Relaxed structures: GaAs0.5Sb0.5/In0.1875Al0.8125As on In0.15Ga0.85As(001)

Each layer is strained to the substrate's lattice, and an alloy is one quasirandom cell.

A superlattice of the two layers (Al20As38Ga24In4Sb10), relaxed in r2SCAN:
96
Lattice="8.0836 0 0 0 8.0836 0 0 0 35.362" pbc="T T T"
Ga 8.014 4.019 0.72
Ga 4.045 0 0.813
Ga 8.078 0.022 0.783
Ga 4.123 4.047 0.788
As 2.004 0.021 2.226
As 6.076 0.013 2.219
As 6.091 4.026 2.231
Sb 2.002 4.034 2.286
Ga 6.127 6.066 3.614
Ga 6.071 2.012 3.677
Ga 1.929 6.187 3.73
Ga 2.017 1.91 3.791
As 4.078 1.969 5.156
As 8.051 1.985 5.155
Sb 4.065 6.091 5.21
As 8.035 6.105 5.153
Ga 8.077 4.044 6.515
Ga 7.995 0.006 6.627
Ga 4.04 3.909 6.632
Ga 4.151 0.111 6.748
Sb 1.993 0.037 8.214
As 6.112 0.051 8.19
Sb 1.98 3.994 8.203
Sb 6.096 4.011 8.199
Ga 6.066 6.185 9.643
Ga 6.165 1.916 9.768
Ga 2.028 6.057 9.769
Ga 1.901 2.015 9.893
Sb 4.073 1.974 11.336
As 8.033 1.966 11.346
Sb 4.09 6.116 11.332
Sb 8.045 6.091 11.324
Ga 7.971 3.929 12.784
Ga 8.08 0.086 12.923
Ga 4.179 4.043 12.874
Ga 4.039 0.005 13.04
Sb 2.01 4.013 14.297
As 1.978 0.041 14.407
As 6.101 0.028 14.4
As 6.1 4.001 14.359
Ga 6.159 6.044 15.744
Ga 1.913 6.124 15.805
Ga 2.033 1.975 15.92
Ga 6.062 2.027 15.857
As 4.062 2.006 17.334
As 8.074 2.101 17.283
As 8.063 5.978 17.275
Sb 4.053 6.073 17.283
In 8.062 0 18.82
Al 4.061 0.085 18.848
Al 4.041 3.952 18.821
Al 8.082 4.035 18.787
As 2.026 4.026 20.235
As 6.056 4.027 20.238
As 2.122 0.014 20.326
As 5.958 0.015 20.363
Al 2.055 2.038 21.708
Al 6.027 2.047 21.721
Al 2.075 6.045 21.679
Al 6.009 6.038 21.691
As 0.002 2.026 23.025
As 0.003 6.059 22.984
As 4.038 2.036 23.198
As 4.038 6.05 23.192
Al 4.041 0 24.628
Al 4.039 4.044 24.626
In 0.001 4.054 24.64
In 0 8.073 24.634
As 2.134 4.046 26.145
As 5.948 4.046 26.146
As 2.122 8.083 26.164
As 5.96 8.082 26.164
Al 2.07 2.037 27.554
Al 6.012 2.035 27.557
Al 2.071 6.05 27.557
Al 6.011 6.052 27.561
As 0.002 2.121 28.883
As 0.001 5.967 28.885
As 4.039 2.023 29.043
As 4.038 6.063 29.041
In 0.011 0.003 30.411
Al 0 4.044 30.411
Al 4.041 4.046 30.459
Al 4.034 8.082 30.453
As 2.011 4.046 31.867
As 6.072 4.047 31.863
As 5.974 8.082 31.923
As 2.112 8.082 31.962
Al 2.041 2.043 33.318
Al 6.042 2.024 33.29
Al 2.031 6.042 33.332
Al 6.055 6.063 33.304
As 4.056 2.031 34.742
As 8.069 2.007 34.676
As 4.058 6.058 34.741
As 8.071 6.076 34.717
